Relaxed point defects in ReIrSi2 (Fm-3m)

Each is one defect in a periodic cell, named by the atoms that it adds and removes. Nearby atoms may have rearranged, and its site needn't be the most stable one. Unless it was free, the lattice is the bulk crystal's, which may come from another functional.

One interstitial H atom (HIr8Re8Si16), relaxed in r2SCAN with the lattice free:
33
Lattice="-5.9243 -0.012 5.9279 -5.9122 5.9202 0 -5.9243 -0.012 -5.9279" pbc="T T T"
Si -7.404 1.467 -4.475
Si -10.445 4.426 -4.338
Ir -5.938 0.016 -2.981
Ir -8.888 2.965 -2.996
Si -10.364 1.491 -1.508
Si -7.395 1.501 -1.509
Si -4.437 1.484 -1.51
Si -13.293 4.443 -1.518
Si -10.35 4.446 -1.493
Si -7.402 4.453 -1.5
Re -11.82 -0.005 -0.025
Re -5.906 0.006 -0.025
Ir -2.947 0.013 -0.025
Ir -8.834 0.104 -0.025
Ir -11.837 2.959 -0.025
Re -8.87 2.991 -0.025
Ir -5.903 2.963 -0.025
H -15.482 4.477 -0.025
Si -10.35 4.446 1.444
Si -10.364 1.491 1.459
Si -7.395 1.501 1.46
Si -4.437 1.484 1.461
Si -13.293 4.443 1.469
Si -7.402 4.453 1.451
Re -8.892 0.001 2.929
Ir -5.938 0.016 2.932
Re -2.968 0.013 2.949
Re -11.861 2.948 2.926
Ir -8.888 2.965 2.947
Re -5.937 2.96 2.953
Si -10.445 4.426 4.289
Si -7.404 1.467 4.426
Re -8.861 2.929 5.903
